Relaxed structures from a DFT study of Al at the Σ13 (510)[001] symmetric tilt grain boundary in fcc Cu

They can include metastable forms and reference structures, such as a clean host or a free molecule. Learned potentials proposed many of the starting structures, and made any amorphous part.

A periodic cell (1 Al and 203 Cu atoms), relaxed in r2SCAN with the first 36 atoms held:
204
Lattice="10.727 0 0 0 9.1162 0 0 0 24.288" pbc="T T T"
Cu 2.682 0.606 0
Cu 6.257 0.606 0
Cu 9.833 0.606 0
Cu 0.894 4.289 0
Cu 4.47 4.289 0
Cu 8.045 4.289 0
Cu 2.682 6.128 0
Cu 6.257 6.128 0
Cu 9.833 6.128 0
Cu 0.894 7.963 0
Cu 4.47 7.963 0
Cu 8.045 7.963 0
Cu 2.682 2.718 1.156
Cu 6.257 2.718 1.156
Cu 9.833 2.718 1.156
Cu 0.894 0.916 1.518
Cu 4.47 0.916 1.518
Cu 8.045 0.916 1.518
Cu 2.682 8.123 1.769
Cu 6.257 8.123 1.769
Cu 9.833 8.123 1.769
Cu 0.894 6.397 1.901
Cu 4.47 6.397 1.901
Cu 8.045 6.397 1.901
Cu 0.894 6.397 22.387
Cu 4.47 6.397 22.387
Cu 8.045 6.397 22.387
Cu 2.682 8.123 22.519
Cu 6.257 8.123 22.519
Cu 9.833 8.123 22.519
Cu 0.894 0.916 22.77
Cu 4.47 0.916 22.77
Cu 8.045 0.916 22.77
Cu 2.682 2.718 23.132
Cu 6.257 2.718 23.132
Cu 9.833 2.718 23.132
Cu 2.682 4.809 2.243
Cu 6.257 4.81 2.243
Cu 9.834 4.81 2.242
Cu 0.896 3.078 2.746
Cu 4.47 3.078 2.747
Cu 8.046 3.078 2.743
Cu 2.682 1.212 3.153
Cu 6.258 1.212 3.152
Cu 9.835 1.212 3.152
Cu 0.895 8.512 3.486
Cu 4.471 8.512 3.486
Cu 8.046 8.512 3.484
Cu 2.683 6.785 3.808
Cu 6.258 6.785 3.807
Cu 9.834 6.785 3.806
Cu 0.896 5.114 4.11
Cu 4.471 5.114 4.111
Cu 8.047 5.114 4.107
Cu 2.684 3.378 4.45
Cu 6.261 3.377 4.445
Cu 9.835 3.377 4.445
Cu 0.896 1.581 4.825
Cu 4.472 1.581 4.825
Cu 8.048 1.583 4.822
Cu 2.685 8.909 5.209
Cu 6.261 8.911 5.208
Cu 9.835 8.912 5.208
Cu 0.897 7.155 5.591
Cu 4.474 7.155 5.591
Cu 8.049 7.157 5.587
Cu 2.686 5.416 5.92
Cu 6.263 5.415 5.916
Cu 9.836 5.415 5.916
Cu 0.894 3.683 6.217
Cu 4.478 3.683 6.217
Cu 8.049 3.684 6.215
Cu 2.686 1.944 6.549
Cu 6.264 1.946 6.548
Cu 9.835 1.946 6.548
Cu 0.9 0.192 6.931
Cu 4.474 0.193 6.931
Cu 8.05 0.193 6.926
Cu 2.687 7.522 7.32
Cu 6.26 7.525 7.311
Cu 9.841 7.525 7.312
Cu 0.894 5.723 7.694
Cu 4.482 5.723 7.692
Cu 8.051 5.728 7.677
Cu 2.688 3.981 8.026
Cu 6.272 3.988 8.028
Cu 9.83 3.989 8.029
Cu 0.893 2.319 8.334
Cu 4.484 2.32 8.334
Cu 8.052 2.316 8.336
Cu 2.689 0.604 8.665
Cu 6.266 0.595 8.655
Cu 9.839 0.593 8.655
Cu 0.899 7.904 9.001
Cu 4.481 7.904 9.001
Cu 8.053 7.896 8.984
Cu 6.286 6.038 9.384
Cu 9.819 6.04 9.384
Al 2.691 6.005 9.454
Cu 0.867 4.289 9.913
Cu 4.513 4.29 9.91
Cu 8.053 4.303 9.9
Cu 2.691 2.726 10.246
Cu 6.284 2.701 10.245
Cu 9.824 2.699 10.245
Cu 0.901 0.999 10.384
Cu 4.482 1 10.385
Cu 8.055 0.978 10.381
Cu 6.279 8.209 10.631
Cu 9.832 8.208 10.631
Cu 2.692 8.202 10.651
Cu 0.843 6.395 11.008
Cu 4.54 6.394 11.01
Cu 8.053 6.394 11
Cu 2.69 4.838 12.107
Cu 2.692 1.16 12.151
Cu 6.274 1.154 12.159
Cu 9.838 1.153 12.159
Cu 0.898 2.986 12.155
Cu 4.486 2.987 12.154
Cu 8.056 2.982 12.153
Cu 6.275 4.818 12.18
Cu 9.835 4.819 12.175
Cu 0.895 8.515 12.154
Cu 4.49 8.516 12.155
Cu 8.056 8.507 12.164
Cu 0.912 6.402 13.316
Cu 4.474 6.403 13.318
Cu 8.058 6.399 13.312
Cu 2.693 8.204 13.666
Cu 6.268 8.198 13.679
Cu 9.845 8.197 13.678
Cu 0.906 0.995 13.924
Cu 4.48 0.997 13.923
Cu 8.056 0.99 13.93
Cu 2.693 2.724 14.051
Cu 6.27 2.718 14.058
Cu 9.843 2.716 14.059
Cu 0.905 4.306 14.394
Cu 4.482 4.306 14.395
Cu 8.058 4.305 14.394
Cu 2.692 6.039 14.906
Cu 6.269 6.035 14.899
Cu 9.845 6.035 14.899
Cu 0.907 7.905 15.309
Cu 4.476 7.906 15.309
Cu 8.055 7.902 15.31
Cu 2.691 0.603 15.639
Cu 6.264 0.602 15.642
Cu 9.843 0.601 15.642
Cu 0.903 2.331 15.961
Cu 4.478 2.331 15.961
Cu 8.053 2.33 15.964
Cu 2.691 3.998 16.262
Cu 6.267 3.998 16.264
Cu 9.841 3.998 16.263
Cu 0.901 5.734 16.601
Cu 4.479 5.735 16.601
Cu 8.054 5.733 16.6
Cu 2.69 7.53 16.979
Cu 6.265 7.528 16.976
Cu 9.842 7.528 16.976
Cu 0.901 0.203 17.365
Cu 4.476 0.203 17.366
Cu 8.052 0.202 17.365
Cu 2.688 1.955 17.744
Cu 6.263 1.956 17.744
Cu 9.839 1.956 17.744
Cu 0.899 3.694 18.075
Cu 4.475 3.695 18.074
Cu 8.05 3.694 18.075
Cu 2.688 5.423 18.368
Cu 6.263 5.423 18.369
Cu 9.838 5.423 18.37
Cu 0.9 7.161 18.701
Cu 4.475 7.162 18.701
Cu 8.05 7.161 18.7
Cu 2.686 8.915 19.081
Cu 6.261 8.915 19.08
Cu 9.837 8.915 19.08
Cu 0.897 1.588 19.469
Cu 4.472 1.589 19.469
Cu 8.048 1.589 19.468
Cu 2.684 3.383 19.843
Cu 6.26 3.383 19.843
Cu 9.836 3.383 19.844
Cu 0.896 5.119 20.18
Cu 4.472 5.119 20.179
Cu 8.048 5.118 20.18
Cu 2.685 6.786 20.482
Cu 6.26 6.787 20.482
Cu 9.836 6.787 20.482
Cu 0.896 8.515 20.804
Cu 4.472 8.515 20.804
Cu 8.047 8.515 20.804
Cu 2.683 1.214 21.137
Cu 6.259 1.214 21.136
Cu 9.834 1.214 21.137
Cu 0.895 3.081 21.545
Cu 4.47 3.081 21.544
Cu 8.046 3.081 21.544
Cu 2.681 4.81 22.047
Cu 6.256 4.81 22.047
Cu 9.832 4.811 22.048

A periodic cell (1 Al and 203 Cu atoms), relaxed in r2SCAN with the first 36 atoms held:
204
Lattice="10.727 0 0 0 9.1162 0 0 0 24.288" pbc="T T T"
Cu 2.682 0.606 0
Cu 6.257 0.606 0
Cu 9.833 0.606 0
Cu 0.894 4.289 0
Cu 4.47 4.289 0
Cu 8.045 4.289 0
Cu 2.682 6.128 0
Cu 6.257 6.128 0
Cu 9.833 6.128 0
Cu 0.894 7.963 0
Cu 4.47 7.963 0
Cu 8.045 7.963 0
Cu 2.682 2.718 1.156
Cu 6.257 2.718 1.156
Cu 9.833 2.718 1.156
Cu 0.894 0.916 1.518
Cu 4.47 0.916 1.518
Cu 8.045 0.916 1.518
Cu 2.682 8.123 1.769
Cu 6.257 8.123 1.769
Cu 9.833 8.123 1.769
Cu 0.894 6.397 1.901
Cu 4.47 6.397 1.901
Cu 8.045 6.397 1.901
Cu 0.894 6.397 22.387
Cu 4.47 6.397 22.387
Cu 8.045 6.397 22.387
Cu 2.682 8.123 22.519
Cu 6.257 8.123 22.519
Cu 9.833 8.123 22.519
Cu 0.894 0.916 22.77
Cu 4.47 0.916 22.77
Cu 8.045 0.916 22.77
Cu 2.682 2.718 23.132
Cu 6.257 2.718 23.132
Cu 9.833 2.718 23.132
Cu 2.682 4.811 2.243
Cu 6.258 4.81 2.242
Cu 9.834 4.811 2.242
Cu 0.896 3.079 2.744
Cu 4.47 3.079 2.745
Cu 8.046 3.079 2.743
Cu 2.683 1.212 3.153
Cu 6.258 1.213 3.153
Cu 9.835 1.213 3.152
Cu 0.896 8.514 3.486
Cu 4.47 8.514 3.487
Cu 8.047 8.514 3.486
Cu 2.683 6.787 3.806
Cu 6.258 6.787 3.807
Cu 9.835 6.787 3.806
Cu 0.896 5.117 4.108
Cu 4.472 5.117 4.109
Cu 8.048 5.116 4.107
Cu 2.684 3.381 4.447
Cu 6.26 3.381 4.445
Cu 9.836 3.381 4.444
Cu 0.897 1.585 4.825
Cu 4.472 1.585 4.826
Cu 8.048 1.586 4.822
Cu 2.685 8.912 5.213
Cu 6.26 8.914 5.21
Cu 9.838 8.913 5.209
Cu 0.9 7.157 5.59
Cu 4.473 7.157 5.591
Cu 8.05 7.158 5.587
Cu 2.686 5.421 5.917
Cu 6.262 5.42 5.917
Cu 9.838 5.42 5.916
Cu 0.897 3.692 6.215
Cu 4.475 3.692 6.216
Cu 8.05 3.691 6.214
Cu 6.263 1.954 6.547
Cu 9.836 1.953 6.546
Cu 2.686 1.952 6.551
Cu 0.9 0.196 6.931
Cu 4.475 0.196 6.931
Cu 8.05 0.197 6.922
Cu 2.688 7.523 7.32
Cu 6.263 7.523 7.311
Cu 9.84 7.524 7.31
Cu 0.899 5.729 7.691
Cu 4.477 5.729 7.691
Cu 8.052 5.731 7.685
Cu 2.688 3.996 8.02
Cu 6.268 3.997 8.024
Cu 9.834 3.996 8.024
Cu 0.897 2.325 8.326
Cu 4.481 2.325 8.327
Cu 8.052 2.325 8.331
Cu 6.27 0.594 8.648
Cu 9.836 0.595 8.647
Cu 2.69 0.594 8.659
Cu 0.901 7.893 8.99
Cu 4.48 7.893 8.991
Cu 8.054 7.896 8.979
Cu 2.69 6.019 9.402
Cu 6.272 6.035 9.391
Cu 9.835 6.034 9.39
Cu 0.89 4.3 9.885
Cu 4.489 4.301 9.885
Cu 8.053 4.306 9.896
Cu 2.69 2.727 10.224
Cu 6.273 2.714 10.236
Cu 9.834 2.715 10.237
Cu 0.89 0.99 10.366
Cu 4.493 0.989 10.366
Cu 8.055 0.986 10.372
Cu 2.692 8.176 10.633
Cu 6.275 8.197 10.62
Cu 9.836 8.198 10.619
Cu 0.892 6.385 10.987
Cu 4.49 6.386 10.988
Cu 8.056 6.401 10.988
Al 2.694 1.164 12.146
Cu 6.275 1.153 12.148
Cu 9.837 1.154 12.148
Cu 0.893 3.007 12.145
Cu 4.494 3.009 12.146
Cu 8.056 2.986 12.145
Cu 2.692 4.845 12.133
Cu 6.286 4.833 12.132
Cu 9.827 4.83 12.136
Cu 0.888 8.497 12.149
Cu 4.499 8.497 12.149
Cu 8.057 8.508 12.15
Cu 0.896 6.384 13.302
Cu 4.494 6.384 13.302
Cu 8.057 6.399 13.302
Cu 2.694 8.177 13.663
Cu 6.277 8.195 13.677
Cu 9.838 8.197 13.677
Cu 0.893 0.989 13.929
Cu 4.494 0.989 13.93
Cu 8.056 0.987 13.924
Cu 2.694 2.731 14.066
Cu 6.276 2.718 14.053
Cu 9.838 2.717 14.053
Cu 0.894 4.302 14.407
Cu 4.493 4.303 14.409
Cu 8.058 4.308 14.395
Cu 2.693 6.02 14.89
Cu 6.276 6.034 14.903
Cu 9.839 6.033 14.901
Cu 0.903 7.892 15.301
Cu 4.481 7.892 15.302
Cu 8.056 7.895 15.313
Cu 2.69 0.593 15.634
Cu 6.271 0.595 15.645
Cu 9.838 0.596 15.644
Cu 0.898 2.327 15.965
Cu 4.482 2.327 15.966
Cu 8.053 2.327 15.961
Cu 2.69 3.996 16.273
Cu 6.271 3.996 16.269
Cu 9.837 3.996 16.268
Cu 0.902 5.73 16.601
Cu 4.479 5.73 16.602
Cu 8.054 5.73 16.607
Cu 2.69 7.522 16.97
Cu 6.265 7.524 16.979
Cu 9.843 7.524 16.978
Cu 0.9 0.197 17.359
Cu 4.475 0.197 17.359
Cu 8.053 0.198 17.368
Cu 2.687 1.95 17.741
Cu 6.265 1.952 17.746
Cu 9.838 1.953 17.745
Cu 0.898 3.692 18.078
Cu 4.476 3.692 18.078
Cu 8.051 3.691 18.079
Cu 2.688 5.421 18.372
Cu 6.263 5.42 18.373
Cu 9.839 5.42 18.372
Cu 0.901 7.158 18.699
Cu 4.474 7.159 18.7
Cu 8.051 7.159 18.702
Cu 2.686 8.911 19.077
Cu 6.261 8.912 19.08
Cu 9.838 8.912 19.08
Cu 0.897 1.585 19.465
Cu 4.472 1.585 19.465
Cu 8.048 1.586 19.47
Cu 2.685 3.38 19.842
Cu 6.26 3.38 19.846
Cu 9.836 3.38 19.845
Cu 0.896 5.117 20.181
Cu 4.471 5.117 20.181
Cu 8.047 5.117 20.182
Cu 2.685 6.786 20.483
Cu 6.26 6.786 20.483
Cu 9.836 6.786 20.483
Cu 0.897 8.514 20.803
Cu 4.471 8.514 20.803
Cu 8.047 8.514 20.804
Cu 2.683 1.212 21.136
Cu 6.258 1.212 21.137
Cu 9.835 1.212 21.137
Cu 0.896 3.078 21.543
Cu 4.47 3.079 21.543
Cu 8.046 3.079 21.545
Cu 2.681 4.809 22.047
Cu 6.256 4.81 22.048
Cu 9.833 4.81 22.048

A periodic cell (1 Al and 203 Cu atoms), relaxed in r2SCAN with the first 36 atoms held:
204
Lattice="10.727 0 0 0 9.1162 0 0 0 24.288" pbc="T T T"
Cu 2.682 0.606 0
Cu 6.257 0.606 0
Cu 9.833 0.606 0
Cu 0.894 4.289 0
Cu 4.47 4.289 0
Cu 8.045 4.289 0
Cu 2.682 6.128 0
Cu 6.257 6.128 0
Cu 9.833 6.128 0
Cu 0.894 7.963 0
Cu 4.47 7.963 0
Cu 8.045 7.963 0
Cu 2.682 2.718 1.156
Cu 6.257 2.718 1.156
Cu 9.833 2.718 1.156
Cu 0.894 0.916 1.518
Cu 4.47 0.916 1.518
Cu 8.045 0.916 1.518
Cu 2.682 8.123 1.769
Cu 6.257 8.123 1.769
Cu 9.833 8.123 1.769
Cu 0.894 6.397 1.901
Cu 4.47 6.397 1.901
Cu 8.045 6.397 1.901
Cu 0.894 6.397 22.387
Cu 4.47 6.397 22.387
Cu 8.045 6.397 22.387
Cu 2.682 8.123 22.519
Cu 6.257 8.123 22.519
Cu 9.833 8.123 22.519
Cu 0.894 0.916 22.77
Cu 4.47 0.916 22.77
Cu 8.045 0.916 22.77
Cu 2.682 2.718 23.132
Cu 6.257 2.718 23.132
Cu 9.833 2.718 23.132
Cu 2.681 4.811 2.242
Cu 6.258 4.811 2.242
Cu 9.834 4.811 2.242
Cu 0.895 3.08 2.745
Cu 4.47 3.08 2.743
Cu 8.047 3.08 2.743
Cu 2.682 1.213 3.153
Cu 6.258 1.213 3.151
Cu 9.835 1.213 3.153
Cu 0.895 8.513 3.487
Cu 4.47 8.514 3.486
Cu 8.047 8.514 3.485
Cu 2.682 6.787 3.807
Cu 6.259 6.787 3.807
Cu 9.835 6.786 3.807
Cu 0.896 5.117 4.108
Cu 4.471 5.117 4.107
Cu 8.048 5.117 4.107
Cu 2.684 3.382 4.445
Cu 6.26 3.38 4.443
Cu 9.835 3.383 4.445
Cu 0.896 1.586 4.825
Cu 4.473 1.586 4.822
Cu 8.048 1.586 4.821
Cu 2.684 8.912 5.212
Cu 6.261 8.914 5.207
Cu 9.837 8.912 5.212
Cu 0.898 7.157 5.593
Cu 4.472 7.158 5.589
Cu 8.052 7.157 5.588
Cu 2.686 5.421 5.921
Cu 6.262 5.418 5.914
Cu 9.838 5.421 5.92
Cu 0.898 3.694 6.214
Cu 4.476 3.691 6.215
Cu 8.049 3.691 6.215
Cu 2.689 1.954 6.544
Cu 6.262 1.953 6.545
Cu 9.835 1.954 6.544
Cu 0.899 0.196 6.931
Cu 4.477 0.198 6.925
Cu 8.048 0.198 6.924
Cu 2.688 7.525 7.32
Cu 6.263 7.523 7.304
Cu 9.84 7.525 7.32
Cu 0.9 5.729 7.697
Cu 4.479 5.727 7.686
Cu 8.049 5.728 7.686
Cu 2.692 3.992 8.025
Cu 6.264 3.996 8.027
Cu 9.835 3.992 8.025
Cu 0.901 2.325 8.316
Cu 4.482 2.325 8.33
Cu 8.047 2.325 8.329
Cu 2.696 0.603 8.648
Cu 9.834 0.603 8.647
Cu 6.264 0.595 8.651
Cu 0.903 7.898 8.995
Cu 4.488 7.894 8.979
Cu 8.044 7.895 8.978
Cu 2.698 6.023 9.393
Cu 6.265 6.034 9.391
Cu 9.834 6.023 9.393
Cu 0.902 4.285 9.884
Cu 4.486 4.302 9.897
Cu 8.045 4.302 9.897
Cu 2.701 2.717 10.237
Cu 6.266 2.709 10.238
Cu 9.831 2.717 10.237
Cu 0.903 1.008 10.359
Cu 4.483 0.987 10.373
Cu 8.051 0.988 10.373
Cu 2.709 8.195 10.611
Cu 6.268 8.197 10.626
Cu 9.826 8.196 10.61
Cu 0.906 6.368 10.987
Cu 4.483 6.394 10.988
Cu 8.049 6.395 10.987
Cu 2.697 1.155 12.148
Cu 6.268 1.15 12.148
Cu 9.841 1.155 12.147
Cu 0.905 2.997 12.145
Cu 4.488 2.985 12.145
Cu 8.048 2.984 12.145
Cu 2.706 4.818 12.145
Cu 6.267 4.827 12.13
Cu 9.831 4.814 12.138
Al 0.905 8.513 12.147
Cu 4.484 8.506 12.149
Cu 8.053 8.508 12.149
Cu 0.904 6.371 13.307
Cu 4.49 6.393 13.303
Cu 8.05 6.394 13.303
Cu 2.71 8.191 13.684
Cu 6.269 8.197 13.671
Cu 9.829 8.195 13.685
Cu 0.905 1.008 13.937
Cu 4.484 0.988 13.922
Cu 8.052 0.988 13.923
Cu 2.703 2.721 14.053
Cu 6.269 2.712 14.051
Cu 9.834 2.719 14.053
Cu 0.905 4.288 14.408
Cu 4.491 4.303 14.395
Cu 8.05 4.303 14.394
Cu 2.701 6.021 14.899
Cu 6.269 6.033 14.903
Cu 9.835 6.023 14.9
Cu 0.904 7.896 15.298
Cu 4.489 7.893 15.314
Cu 8.046 7.894 15.314
Cu 2.697 0.603 15.644
Cu 6.266 0.596 15.641
Cu 9.835 0.603 15.644
Cu 0.902 2.327 15.977
Cu 4.482 2.327 15.963
Cu 8.048 2.327 15.962
Cu 2.695 3.991 16.267
Cu 6.266 3.994 16.266
Cu 9.837 3.991 16.267
Cu 0.902 5.728 16.595
Cu 4.481 5.727 16.606
Cu 8.051 5.728 16.606
Cu 2.689 7.524 16.97
Cu 6.266 7.523 16.985
Cu 9.841 7.525 16.97
Cu 0.9 0.197 17.36
Cu 4.478 0.199 17.366
Cu 8.05 0.199 17.366
Cu 2.69 1.953 17.748
Cu 6.263 1.952 17.747
Cu 9.836 1.953 17.748
Cu 0.899 3.693 18.079
Cu 4.476 3.69 18.079
Cu 8.049 3.69 18.079
Cu 2.687 5.421 18.369
Cu 6.263 5.418 18.375
Cu 9.84 5.42 18.368
Cu 0.899 7.158 18.696
Cu 4.473 7.159 18.7
Cu 8.052 7.159 18.701
Cu 2.685 8.911 19.078
Cu 6.261 8.912 19.083
Cu 9.838 8.911 19.078
Cu 0.897 1.585 19.466
Cu 4.472 1.585 19.471
Cu 8.048 1.585 19.471
Cu 2.685 3.381 19.845
Cu 6.26 3.38 19.846
Cu 9.836 3.381 19.845
Cu 0.896 5.117 20.181
Cu 4.471 5.118 20.182
Cu 8.048 5.117 20.182
Cu 2.684 6.786 20.482
Cu 6.26 6.786 20.482
Cu 9.837 6.786 20.482
Cu 0.896 8.514 20.802
Cu 4.471 8.513 20.804
Cu 8.048 8.514 20.804
Cu 2.682 1.212 21.137
Cu 6.259 1.212 21.138
Cu 9.835 1.212 21.136
Cu 0.895 3.078 21.544
Cu 4.47 3.08 21.545
Cu 8.046 3.08 21.545
Cu 2.681 4.81 22.048
Cu 6.256 4.81 22.047
Cu 9.833 4.81 22.049

A periodic cell (1 Al and 204 Cu atoms), relaxed in r2SCAN with the first 36 atoms held:
205
Lattice="10.727 0 0 0 9.1162 0 0 0 24.288" pbc="T T T"
Cu 2.682 0.606 0
Cu 6.257 0.606 0
Cu 9.833 0.606 0
Cu 0.894 4.289 0
Cu 4.47 4.289 0
Cu 8.045 4.289 0
Cu 2.682 6.128 0
Cu 6.257 6.128 0
Cu 9.833 6.128 0
Cu 0.894 7.963 0
Cu 4.47 7.963 0
Cu 8.045 7.963 0
Cu 2.682 2.718 1.156
Cu 6.257 2.718 1.156
Cu 9.833 2.718 1.156
Cu 0.894 0.916 1.518
Cu 4.47 0.916 1.518
Cu 8.045 0.916 1.518
Cu 2.682 8.123 1.769
Cu 6.257 8.123 1.769
Cu 9.833 8.123 1.769
Cu 0.894 6.397 1.901
Cu 4.47 6.397 1.901
Cu 8.045 6.397 1.901
Cu 0.894 6.397 22.387
Cu 4.47 6.397 22.387
Cu 8.045 6.397 22.387
Cu 2.682 8.123 22.519
Cu 6.257 8.123 22.519
Cu 9.833 8.123 22.519
Cu 0.894 0.916 22.77
Cu 4.47 0.916 22.77
Cu 8.045 0.916 22.77
Cu 2.682 2.718 23.132
Cu 6.257 2.718 23.132
Cu 9.833 2.718 23.132
Cu 2.682 4.813 2.231
Cu 6.257 4.811 2.237
Cu 9.834 4.812 2.236
Cu 0.896 3.081 2.735
Cu 4.469 3.081 2.735
Cu 8.046 3.082 2.735
Cu 2.682 1.211 3.148
Cu 6.256 1.212 3.145
Cu 9.836 1.212 3.144
Cu 0.9 8.511 3.483
Cu 4.466 8.511 3.483
Cu 8.047 8.511 3.476
Cu 2.683 6.784 3.804
Cu 6.253 6.782 3.801
Cu 9.84 6.783 3.801
Cu 0.901 5.114 4.099
Cu 4.466 5.114 4.1
Cu 8.048 5.114 4.101
Cu 2.684 3.387 4.429
Cu 6.257 3.38 4.43
Cu 9.839 3.38 4.43
Cu 0.898 1.588 4.81
Cu 4.47 1.587 4.811
Cu 8.048 1.583 4.803
Cu 2.684 8.909 5.211
Cu 6.256 8.91 5.19
Cu 9.841 8.91 5.19
Cu 0.909 7.147 5.59
Cu 4.462 7.147 5.587
Cu 8.05 7.152 5.562
Cu 2.684 5.414 5.923
Cu 6.247 5.411 5.904
Cu 9.852 5.411 5.904
Cu 0.9 3.695 6.208
Cu 4.472 3.694 6.206
Cu 8.05 3.677 6.19
Cu 6.261 1.948 6.523
Cu 9.838 1.949 6.524
Cu 2.686 1.974 6.518
Cu 0.897 0.192 6.904
Cu 4.476 0.189 6.905
Cu 8.05 0.192 6.892
Cu 2.689 7.507 7.339
Cu 6.262 7.52 7.272
Cu 9.838 7.518 7.275
Cu 8.051 5.711 7.616
Cu 0.913 5.719 7.718
Cu 4.461 5.718 7.712
Cu 2.687 4.004 8.043
Cu 6.271 3.978 8.006
Cu 9.831 3.979 8.007
Cu 0.888 2.32 8.305
Cu 4.488 2.32 8.305
Cu 8.052 2.308 8.309
Cu 2.689 0.633 8.573
Cu 6.272 0.582 8.615
Cu 9.833 0.582 8.615
Cu 8.052 7.887 8.942
Cu 0.876 7.888 8.963
Cu 4.505 7.884 8.969
Cu 6.326 6.031 9.307
Cu 9.771 6.029 9.316
Cu 2.696 6.035 9.52
Cu 0.873 4.26 9.895
Cu 4.508 4.258 9.893
Cu 8.049 4.287 9.889
Cu 2.691 2.665 10.196
Cu 6.301 2.67 10.215
Cu 9.806 2.673 10.216
Cu 8.055 0.943 10.346
Cu 0.872 0.979 10.349
Cu 4.511 0.978 10.349
Cu 2.69 8.368 10.487
Cu 6.288 8.207 10.603
Cu 9.822 8.205 10.6
Cu 4.704 6.348 10.969
Cu 0.691 6.361 10.952
Cu 8.042 6.391 10.979
Cu 6.295 1.091 12.149
Cu 9.822 1.093 12.147
Cu 2.694 1.183 12.146
Cu 0.779 2.892 12.145
Cu 4.617 2.887 12.144
Cu 8.056 2.886 12.146
Al 2.707 4.41 12.136
Cu 9.723 4.748 12.099
Cu 4.462 8.491 12.149
Cu 8.059 8.48 12.149
Cu 6.392 4.749 12.158
Cu 2.691 6.725 12.151
Cu 0.923 8.491 12.15
Cu 0.667 6.35 13.32
Cu 4.701 6.359 13.338
Cu 8.075 6.39 13.311
Cu 6.294 8.206 13.696
Cu 9.824 8.211 13.698
Cu 2.694 8.371 13.81
Cu 0.875 0.982 13.945
Cu 4.512 0.983 13.945
Cu 8.058 0.946 13.95
Cu 2.693 2.671 14.089
Cu 6.306 2.676 14.074
Cu 9.812 2.675 14.072
Cu 0.876 4.263 14.397
Cu 4.512 4.262 14.396
Cu 8.061 4.29 14.4
Cu 2.686 6.037 14.766
Cu 6.342 6.03 14.978
Cu 9.781 6.034 14.991
Cu 0.878 7.886 15.324
Cu 4.508 7.892 15.326
Cu 8.057 7.888 15.353
Cu 2.691 0.638 15.719
Cu 6.274 0.587 15.676
Cu 9.836 0.586 15.678
Cu 0.891 2.323 15.987
Cu 4.489 2.323 15.986
Cu 8.055 2.313 15.983
Cu 2.69 4.005 16.246
Cu 6.274 3.98 16.285
Cu 9.836 3.978 16.284
Cu 0.92 5.72 16.578
Cu 4.464 5.722 16.57
Cu 8.055 5.713 16.679
Cu 2.691 7.51 16.95
Cu 6.265 7.521 17.015
Cu 9.843 7.523 17.019
Cu 0.9 0.193 17.387
Cu 4.479 0.194 17.387
Cu 8.051 0.196 17.399
Cu 6.263 1.95 17.768
Cu 9.84 1.949 17.769
Cu 2.689 1.975 17.774
Cu 0.902 3.695 18.085
Cu 4.473 3.696 18.083
Cu 8.051 3.678 18.103
Cu 2.69 5.416 18.365
Cu 6.247 5.413 18.384
Cu 9.856 5.412 18.385
Cu 0.913 7.15 18.702
Cu 4.464 7.15 18.7
Cu 8.05 7.156 18.727
Cu 2.687 8.909 19.079
Cu 6.256 8.91 19.1
Cu 9.843 8.91 19.101
Cu 0.9 1.588 19.482
Cu 4.471 1.589 19.481
Cu 8.048 1.584 19.489
Cu 2.685 3.388 19.86
Cu 6.257 3.381 19.859
Cu 9.839 3.381 19.86
Cu 0.903 5.116 20.189
Cu 4.467 5.116 20.189
Cu 8.047 5.116 20.187
Cu 2.686 6.783 20.485
Cu 6.254 6.782 20.488
Cu 9.841 6.782 20.488
Cu 0.902 8.511 20.807
Cu 4.467 8.511 20.807
Cu 8.047 8.512 20.814
Cu 2.684 1.211 21.141
Cu 6.256 1.212 21.145
Cu 9.837 1.212 21.145
Cu 0.896 3.082 21.553
Cu 4.469 3.082 21.553
Cu 8.045 3.083 21.554
Cu 2.681 4.813 22.059
Cu 6.256 4.811 22.053
Cu 9.833 4.811 22.053
